Relaxed surfaces of TiGa2 (I41/amd)

Miller indices refer to the conventional cell with roughly a = 3.9 Å, c = 24.1 Å. A slab's termination, or an adsorbate's site, needn't be the most stable one. Unless it was free, the lattice is the bulk crystal's, which may come from another functional.

A (1 1 10) slab (48 Ga and 24 Ti atoms), relaxed in PBEsol:
72
Lattice="5.4874 0 0 0 18.2654 0 0 0 26.4327" pbc="T T F"
Ga 0.52 13.015 7.53
Ti 3.25 12.847 7.662
Ga 2.047 15.24 7.937
Ti 4.75 15.26 8.407
Ga 3.467 17.618 8.467
Ga 2.001 8.539 8.621
Ga 0.738 17.569 8.55
Ga 4.92 8.54 8.671
Ga 4.896 1.664 9.24
Ti 0.694 10.848 9.164
Ga 3.451 10.796 9.213
Ti 2.129 1.461 9.426
Ga 3.394 3.892 9.639
Ga 4.78 13.073 9.897
Ti 0.715 3.926 10.094
Ga 4.794 6.209 10.13
Ga 2.03 6.253 10.1
Ti 2.035 13.273 10.07
Ga 0.677 15.543 10.558
Ga 3.359 15.595 10.56
Ti 3.439 8.477 10.852
Ga 0.708 8.78 11.096
Ti 4.83 17.75 11.146
Ga 2.084 17.879 11.282
Ga 2.092 10.954 11.545
Ga 0.687 1.804 11.704
Ti 4.803 11.176 11.792
Ti 3.466 2 11.858
Ga 4.797 4.286 12.244
Ga 2.109 4.298 12.274
Ga 3.439 13.442 12.339
Ga 0.704 13.45 12.374
Ti 0.688 6.532 12.685
Ga 3.432 6.685 12.855
Ti 2.061 15.698 12.903
Ga 4.795 15.882 13.121
Ga 4.795 8.893 13.311
Ti 2.061 9.078 13.53
Ga 3.432 18.09 13.578
Ti 0.688 18.243 13.748
Ga 0.704 11.325 14.058
Ga 3.439 11.334 14.093
Ga 2.109 2.212 14.158
Ga 4.797 2.224 14.189
Ti 3.466 4.51 14.575
Ti 4.803 13.6 14.64
Ga 0.687 4.706 14.729
Ga 2.092 13.821 14.888
Ga 2.084 6.897 15.151
Ti 4.83 7.025 15.287
Ga 0.708 15.995 15.337
Ti 3.439 16.298 15.581
Ga 0.677 9.233 15.875
Ga 3.359 9.181 15.873
Ga 2.03 0.257 16.333
Ga 4.794 0.301 16.303
Ti 0.715 2.584 16.338
Ti 2.035 11.503 16.362
Ga 4.78 11.702 16.536
Ga 3.394 2.618 16.794
Ti 2.129 5.049 17.007
Ga 4.896 4.846 17.193
Ga 3.451 13.979 17.22
Ti 0.694 13.927 17.268
Ga 2.001 16.236 17.812
Ga 4.92 16.236 17.762
Ga 0.738 7.206 17.882
Ga 3.467 7.157 17.965
Ti 4.75 9.515 18.025
Ga 2.047 9.535 18.495
Ti 3.25 11.928 18.771
Ga 0.52 11.76 18.902

A (301) slab (64 Ga and 32 Ti atoms), relaxed in PBEsol:
96
Lattice="3.8802 0 0 -1.9401 36.2299 0 0 0 24.9378" pbc="T T F"
Ga 2.909 3.089 7.33
Ga 0.97 1.106 7.452
Ga 0.97 5.211 7.465
Ga 0.971 9.101 7.637
Ti 2.911 7.133 7.857
Ti 2.91 10.981 8.05
Ga 2.909 15.07 8.019
Ti 0.97 13.17 8.199
Ga -0.97 18.901 8.267
Ga 0.97 20.978 8.305
Ti 0.97 16.98 8.456
Ga -0.97 27.106 8.526
Ga -0.97 23.006 8.622
Ga 0.97 25.047 8.695
Ga 0.971 29.21 8.655
Ga 0.971 33.07 8.757
Ti -0.969 31.121 9.008
Ti -0.968 34.995 9.042
Ti 2.91 1.076 9.294
Ga 0.97 3.021 9.301
Ti 2.91 4.834 9.563
Ga 0.971 6.859 9.637
Ga 2.91 8.987 9.737
Ga 0.97 11.035 9.917
Ga 2.91 12.893 10.043
Ga 0.969 14.943 10.123
Ga 2.909 17.062 10.265
Ga -0.97 20.923 10.331
Ti 0.97 19.099 10.4
Ti 0.97 22.807 10.504
Ga 0.97 27.004 10.545
Ti -0.97 25.099 10.584
Ti -0.969 28.828 10.763
Ga 0.971 30.879 10.796
Ga -0.969 33.024 10.836
Ga 0.971 35.068 10.958
Ga 0.97 0.665 11.132
Ga 2.91 2.803 11.286
Ga 0.97 4.94 11.454
Ti 2.91 7.004 11.586
Ga 0.97 8.835 11.694
Ti 2.91 10.705 11.862
Ti 0.969 13.005 12.012
Ga 2.909 14.86 12.116
Ti 0.969 16.678 12.195
Ga -0.971 18.748 12.277
Ga 0.97 20.892 12.363
Ga -0.97 22.97 12.438
Ga 0.97 24.782 12.5
Ga -0.97 26.861 12.574
Ga 0.971 29.004 12.66
Ti -0.969 31.075 12.742
Ga 0.971 32.893 12.822
Ti -0.969 34.747 12.925
Ti 2.91 0.817 13.076
Ga 0.97 2.687 13.244
Ti 2.91 4.519 13.352
Ga 0.97 6.583 13.483
Ga 2.911 8.72 13.652
Ga 0.97 10.857 13.805
Ga 2.909 12.685 13.98
Ga 0.969 14.728 14.102
Ga 2.909 16.873 14.142
Ti 0.969 18.924 14.175
Ga -0.97 20.749 14.393
Ti 0.97 22.654 14.354
Ti -0.97 24.946 14.434
Ti -0.97 28.653 14.537
Ga 0.97 26.829 14.607
Ga 0.971 30.69 14.673
Ga -0.969 32.809 14.815
Ga 0.97 34.859 14.895
Ga 0.97 0.488 15.021
Ga 2.91 2.536 15.201
Ga 0.97 4.663 15.301
Ti 2.91 6.689 15.375
Ga 0.97 8.501 15.637
Ti 2.91 10.446 15.644
Ti 0.968 12.757 15.895
Ti 0.969 16.631 15.93
Ga 2.909 14.683 16.181
Ga -0.97 22.706 16.243
Ga -0.971 18.542 16.283
Ga 0.97 24.746 16.316
Ga 0.97 20.646 16.412
Ti -0.97 30.772 16.482
Ga -0.97 26.775 16.633
Ga 0.97 28.852 16.671
Ti -0.97 34.583 16.739
Ti 2.91 0.542 16.888
Ga 0.971 32.682 16.918
Ti 2.91 4.39 17.081
Ga 0.969 2.422 17.301
Ga 0.97 6.312 17.472
Ga 0.97 10.417 17.486
Ga 2.911 8.434 17.608

A (215) slab (56 Ga and 28 Ti atoms), relaxed in PBEsol:
84
Lattice="8.6764 0 0 -4.3382 12.8159 0 0 0 26.111" pbc="T T F"
Ga -0.031 5.145 7.486
Ti 1.606 3.019 7.601
Ga 5.343 9.312 7.873
Ti -1.708 7.22 7.973
Ga 3.432 11.652 8.022
Ga 6.232 1.153 8.099
Ga 4.297 3.052 8.089
Ga 2.532 5.446 8.13
Ga 0.9 7.658 8.271
Ga -2.507 11.926 8.502
Ga 5.107 5.582 8.829
Ti -0.832 9.794 8.778
Ti 6.893 3.572 8.98
Ti 0.013 1.157 9.062
Ga 0.108 12.244 9.202
Ti 3.528 7.713 9.379
Ga 1.776 9.919 9.384
Ga 2.659 1.629 9.602
Ga 0.834 3.701 9.935
Ga -0.875 5.892 10.013
Ga -2.619 8.221 10.185
Ti 4.367 10.439 10.274
Ga 2.605 12.47 10.458
Ti 5.211 1.698 10.611
Ti 3.443 4.152 10.604
Ga 1.739 6.237 10.708
Ti 0.009 8.275 11.011
Ga -1.733 10.517 11.133
Ga -3.41 12.761 11.17
Ga 7.801 2.256 11.339
Ga 6.052 4.241 11.498
Ga 4.357 6.457 11.584
Ga 2.592 8.812 11.699
Ti 0.859 11.029 11.852
Ga 3.484 0.238 11.983
Ti 1.726 2.285 12.213
Ti 0.01 4.772 12.28
Ga -1.731 6.816 12.458
Ti 5.181 8.818 12.654
Ga 3.472 11.053 12.755
Ga 6.036 0.547 12.878
Ga 4.331 2.829 12.955
Ga 2.61 4.807 13.156
Ga 0.905 7.09 13.233
Ga -0.869 9.399 13.356
Ti -2.578 11.634 13.457
Ga -0.004 0.821 13.653
Ti 6.931 2.864 13.831
Ti 5.215 5.351 13.898
Ga 3.457 7.398 14.128
Ti 1.744 9.423 14.259
Ga 0.011 11.64 14.412
Ga 2.584 1.179 14.527
Ga 0.889 3.395 14.613
Ga -0.86 5.38 14.772
Ga 6.013 7.691 14.941
Ga 4.335 9.935 14.978
Ti 2.594 12.177 15.1
Ga 5.202 1.399 15.403
Ti 3.498 3.484 15.507
Ti 1.731 5.938 15.5
Ga -0.002 7.982 15.653
Ti -1.764 10.013 15.837
Ga -3.455 12.231 15.926
Ga 7.816 1.744 16.098
Ga 6.107 3.935 16.176
Ga 4.282 6.007 16.509
Ga 0.827 10.533 16.727
Ti -0.925 12.739 16.732
Ga 2.495 8.208 16.909
Ti -1.749 6.479 17.049
Ti 0.048 4.064 17.131
Ga 1.834 2.054 17.282
Ti 3.435 10.658 17.333
Ga 5.11 8.526 17.609
Ga 1.703 12.794 17.84
Ga 4.41 2.191 17.981
Ga 2.644 4.584 18.022
Ga 0.709 6.483 18.012
Ti -0.028 0.416 18.138
Ga -0.829 8.8 18.089
Ga -2.74 11.14 18.238
Ti 5.335 4.617 18.51
Ga 6.972 2.492 18.625

A (215) slab (56 Ga and 28 Ti atoms), relaxed in PBEsol:
84
Lattice="8.6764 0 0 -4.3382 12.8159 0 0 0 25.911" pbc="T T F"
Ga 2.676 5.896 7.411
Ga 6.309 1.479 7.499
Ga 4.413 3.723 7.487
Ga -0.784 10.13 7.791
Ti 0.985 7.93 7.94
Ga 7.025 4.023 8.057
Ti -2.547 12.203 8.223
Ti 0.03 1.891 8.274
Ga 1.786 10.44 8.411
Ga 3.6 8.141 8.484
Ti 5.249 5.959 8.648
Ga 0.068 12.655 8.622
Ga 2.64 1.901 8.727
Ga 0.927 4.322 8.718
Ga -0.9 6.49 9.088
Ga 4.295 10.638 9.188
Ti -2.539 8.673 9.372
Ti 2.619 12.756 9.633
Ti 5.132 2.399 9.796
Ga 3.445 4.473 9.878
Ti 1.773 6.536 10.158
Ga 0.03 8.748 10.229
Ga -1.727 10.999 10.311
Ga 0.87 0.483 10.427
Ga 7.78 2.487 10.628
Ga 6.116 4.707 10.719
Ga 4.349 7.058 10.849
Ti 2.633 9.247 10.962
Ga 0.867 11.284 11.009
Ti 3.462 0.536 11.255
Ti 1.704 2.996 11.257
Ga -0.002 5.053 11.451
Ti -1.728 7.077 11.761
Ga 5.215 9.332 11.828
Ga 3.489 11.601 11.869
Ga 6.074 1.061 12.056
Ga 4.32 3.038 12.267
Ga 2.564 5.295 12.386
Ga 0.86 7.612 12.468
Ti -0.856 9.856 12.571
Ga -2.588 11.895 12.762
Ti -0.006 1.103 12.938
Ti 6.947 3.596 12.973
Ga 5.191 5.62 13.149
Ti 3.459 7.659 13.34
Ga 1.743 9.903 13.443
Ga 0.039 12.22 13.525
Ga 2.621 1.661 13.644
Ga 0.867 3.638 13.855
Ga -0.886 5.914 14.042
Ga -2.612 8.183 14.083
Ti 4.33 10.438 14.15
Ga 2.605 12.462 14.46
Ti 5.238 1.704 14.654
Ti 3.479 4.164 14.656
Ga 1.736 6.231 14.902
Ti -0.03 8.268 14.949
Ga -1.746 10.457 15.062
Ga -3.513 12.808 15.192
Ga 7.838 2.212 15.283
Ga 6.071 4.216 15.484
Ga 4.33 6.516 15.6
Ga 2.573 8.767 15.682
Ti 0.83 10.979 15.753
Ga 3.497 0.226 16.033
Ti 1.809 2.3 16.115
Ti -0.016 4.759 16.278
Ti 5.142 8.842 16.539
Ga -1.692 6.877 16.723
Ga 3.503 11.025 16.823
Ga 6.014 0.377 17.192
Ga 4.302 2.798 17.184
Ga 2.535 4.86 17.289
Ti -2.646 11.556 17.263
Ga -0.997 9.374 17.427
Ga 0.817 7.075 17.5
Ti 6.912 2.808 17.637
Ti 5.15 5.312 17.688
Ga -0.084 0.677 17.854
Ti 1.618 9.585 17.971
Ga 3.387 7.385 18.12
Ga 2.528 0.976 18.424
Ga 0.632 3.22 18.412
Ga -0.073 11.619 18.5

A (100) slab (48 Ga and 24 Ti atoms), relaxed in PBEsol:
72
Lattice="3.8802 0 0 0 24.1186 0 0 0 24.4005" pbc="T T F"
Ga 0.97 3.085 7.154
Ga 2.91 5.182 7.228
Ga 2.91 9.044 7.153
Ga 0.97 15.075 7.153
Ga 0.97 18.936 7.228
Ga 2.91 21.034 7.154
Ga 2.91 1.006 7.403
Ti 0.97 10.954 7.438
Ti 2.91 13.165 7.438
Ga 0.97 23.112 7.403
Ti 0.97 7.099 7.504
Ti 2.91 17.02 7.504
Ga 2.91 3.044 9.177
Ga 0.97 9.061 9.25
Ga 2.91 15.058 9.25
Ga 0.97 21.074 9.177
Ti 0.97 1.154 9.281
Ti 0.97 4.876 9.341
Ga 2.91 6.919 9.302
Ga 2.91 11.124 9.284
Ga 0.97 12.995 9.284
Ga 0.97 17.2 9.302
Ti 2.91 19.242 9.341
Ti 2.91 22.965 9.281
Ga 2.91 0.893 11.211
Ga 0.97 2.984 11.207
Ga 2.91 5.137 11.232
Ti 0.97 7.214 11.242
Ga 2.91 9.04 11.224
Ti 0.97 10.906 11.233
Ti 2.91 13.212 11.233
Ga 0.97 15.079 11.224
Ti 2.91 16.904 11.242
Ga 0.97 18.981 11.232
Ga 2.91 21.134 11.207
Ga 0.97 23.226 11.211
Ti 0.97 1.153 13.168
Ga 2.91 3.02 13.176
Ti 0.97 4.845 13.159
Ga 2.91 6.922 13.168
Ga 0.97 9.075 13.193
Ga 2.91 11.166 13.189
Ga 0.97 12.952 13.189
Ga 2.91 15.043 13.193
Ga 0.97 17.197 13.168
Ti 2.91 19.274 13.159
Ga 0.97 21.099 13.176
Ti 2.91 22.966 13.168
Ga 2.91 0.936 15.116
Ga 2.91 5.141 15.098
Ti 0.97 7.183 15.06
Ti 0.97 10.905 15.12
Ti 2.91 13.213 15.12
Ti 2.91 16.936 15.06
Ga 0.97 18.978 15.098
Ga 0.97 23.183 15.116
Ga 0.97 2.998 15.151
Ga 2.91 9.015 15.223
Ga 0.97 15.103 15.223
Ga 2.91 21.12 15.151
Ti 0.97 4.961 16.897
Ti 2.91 19.158 16.897
Ti 0.97 1.106 16.962
Ga 2.91 11.053 16.998
Ga 0.97 13.066 16.998
Ti 2.91 23.013 16.962
Ga 2.91 3.016 17.248
Ga 2.91 6.877 17.172
Ga 0.97 8.975 17.247
Ga 2.91 15.144 17.247
Ga 0.97 17.241 17.172
Ga 0.97 21.103 17.248

A (1 1 12) slab (56 Ga and 28 Ti atoms), relaxed in PBEsol:
84
Lattice="5.4874 0 0 2.7437 20.4067 0 0 0 27.0578" pbc="T T F"
Ga 4.86 11.939 7.399
Ti 2.118 11.957 7.752
Ga 6.255 14.24 8.033
Ga 3.51 14.232 8.077
Ga 0.651 0.602 8.181
Ti 3.38 0.611 8.539
Ga 4.742 2.898 8.806
Ga 1.991 2.897 8.858
Ga 2.089 9.57 8.943
Ga 7.676 16.487 9.021
Ti 4.842 9.805 9.228
Ti 4.901 16.276 9.172
Ga 6.164 18.61 9.644
Ga 3.303 5.156 9.772
Ti 6.077 4.945 9.921
Ga 3.491 11.988 9.899
Ga 6.201 12.004 9.903
Ti 3.458 18.795 10.018
Ga 4.81 7.313 10.343
Ga 2.013 0.633 10.689
Ga 4.808 0.629 10.677
Ti 2.024 7.479 10.75
Ti 2.13 14.144 10.678
Ga 4.857 14.243 10.811
Ti 3.381 2.794 11.418
Ga 3.434 9.679 11.445
Ga 3.45 16.443 11.447
Ga 6.185 9.692 11.45
Ga 0.645 2.914 11.57
Ti 6.224 16.59 11.653
Ga 2.04 5.109 12.187
Ti 4.817 11.9 12.203
Ga 4.843 18.808 12.333
Ga 7.565 18.793 12.293
Ti 4.751 5.266 12.393
Ga 2.075 12.067 12.416
Ti 0.689 0.59 13.004
Ga 3.403 7.464 13.038
Ga 6.129 7.484 13.079
Ga 6.185 14.232 13.079
Ga 3.427 0.754 13.223
Ti 3.443 14.398 13.301
Ga 4.804 2.918 13.834
Ti 2.045 9.681 13.757
Ga 4.79 9.847 13.979
Ga 4.846 16.595 13.979
Ga 7.572 16.615 14.02
Ti 2.054 3.082 14.054
Ga 3.412 12.012 14.642
Ga 6.132 5.271 14.725
Ti 6.224 18.813 14.665
Ga 3.41 5.286 14.765
Ti 6.158 12.179 14.855
Ga 3.447 18.97 14.871
Ti 4.751 7.489 15.405
Ga 2.098 0.759 15.488
Ti 4.851 0.878 15.64
Ga 2.038 7.636 15.61
Ga 2.053 14.4 15.613
Ga 4.79 14.387 15.608
Ga 6.118 9.836 16.247
Ti 3.464 16.6 16.308
Ga 0.731 3.039 16.368
Ga 3.424 3.043 16.381
Ti 3.358 9.935 16.38
Ga 6.165 16.766 16.715
Ti 2.029 5.283 17.04
Ti 4.898 19.134 17.137
Ga 1.996 12.091 17.159
Ga 4.774 12.075 17.154
Ga 7.672 18.923 17.285
Ga 4.811 5.469 17.414
Ti 6.133 14.274 17.829
Ti 6.074 7.803 17.886
Ga 3.299 7.592 18.037
Ga 3.398 14.509 18.115
Ga 0.753 0.776 18.2
Ga 3.489 0.774 18.252
Ti 4.851 3.062 18.518
Ga 2.093 3.07 18.876
Ga 1.978 9.847 18.981
Ga 4.719 9.839 19.025
Ti 3.369 12.122 19.306
Ga 6.115 12.14 19.659

A (1 1 14) slab (64 Ga and 32 Ti atoms), relaxed in PBEsol:
96
Lattice="5.4874 0 0 0 22.6781 0 0 0 28.5245" pbc="T T F"
Ga 4.874 10.842 7.455
Ti 2.133 10.85 7.795
Ga 0.781 13.102 8.242
Ga 3.522 13.091 8.279
Ga 2.097 8.381 8.795
Ga 3.398 19.797 8.845
Ti 4.841 8.601 9.122
Ti 0.638 19.785 9.204
Ga 2.198 15.255 9.39
Ti 4.909 15.039 9.525
Ga 2 22.046 9.614
Ga 4.736 22.045 9.665
Ga 0.727 10.741 9.947
Ga 3.51 10.732 9.944
Ga 4.818 6.071 10.172
Ga 0.687 17.322 10.162
Ti 2.079 6.246 10.485
Ti 3.467 17.479 10.541
Ga 0.558 1.558 10.726
Ti 3.331 1.336 10.856
Ti 2.141 12.814 10.884
Ga 4.869 12.905 11.021
Ga 0.708 8.345 11.324
Ga 3.453 8.353 11.335
Ga 2.066 19.665 11.339
Ga 2.053 3.667 11.423
Ga 4.759 19.672 11.352
Ti 4.758 3.822 11.843
Ga 3.46 15.044 11.812
Ti 0.749 15.174 12.031
Ti 0.636 21.776 12.216
Ti 4.839 10.487 12.252
Ga 3.388 21.883 12.374
Ga 2.09 10.622 12.472
Ga 0.675 5.961 12.7
Ga 3.421 5.97 12.703
Ga 2.086 17.325 12.813
Ga 4.852 17.338 12.852
Ga 4.778 1.358 13.128
Ti 2 1.492 13.343
Ga 0.712 12.731 13.291
Ti 3.457 12.881 13.521
Ti 2.054 8.132 13.609
Ti 3.437 19.473 13.66
Ga 4.797 8.282 13.836
Ga 0.686 19.622 13.889
Ga 0.649 3.642 14.128
Ga 3.375 3.655 14.169
Ga 2.095 15.038 14.397
Ga 4.856 15.024 14.355
Ga 2.058 21.736 14.636
Ga 3.434 10.398 14.688
Ti 0.69 10.547 14.916
Ti 4.794 21.885 14.865
Ti 4.774 5.799 15.003
Ga 2.032 5.948 15.233
Ti 0.744 17.188 15.181
Ga 3.453 17.322 15.397
Ga 3.379 1.342 15.672
Ga 0.657 1.355 15.712
Ga 2.069 12.719 15.824
Ga 4.811 12.71 15.821
Ga 0.654 8.058 16.052
Ga 4.843 19.475 16.151
Ti 3.392 8.193 16.272
Ti 2.108 19.582 16.308
Ti 1.995 3.505 16.494
Ga 4.771 3.635 16.713
Ti 3.473 14.858 16.682
Ga 0.691 15.013 17.102
Ga 2.036 10.335 17.2
Ga 4.778 10.326 17.19
Ga 0.678 21.693 17.186
Ga 3.472 21.686 17.173
Ga 3.362 5.774 17.503
Ti 0.603 5.866 17.64
Ti 4.9 17.344 17.668
Ga 2.186 17.122 17.799
Ti 4.764 1.2 17.983
Ti 0.664 12.433 18.04
Ga 2.057 1.357 18.362
Ga 3.413 12.608 18.352
Ga 2.016 7.938 18.578
Ga 4.721 7.948 18.58
Ga 0.744 19.312 18.911
Ga 3.495 19.313 18.859
Ti 3.322 3.64 19
Ga 0.546 3.425 19.134
Ti 2.106 21.573 19.32
Ti 3.39 10.079 19.402
Ga 0.647 10.299 19.73
Ga 4.833 21.56 19.68
Ga 4.709 5.588 20.245
Ga 1.963 5.578 20.282
Ti 0.611 7.83 20.73
Ga 3.358 7.838 21.07
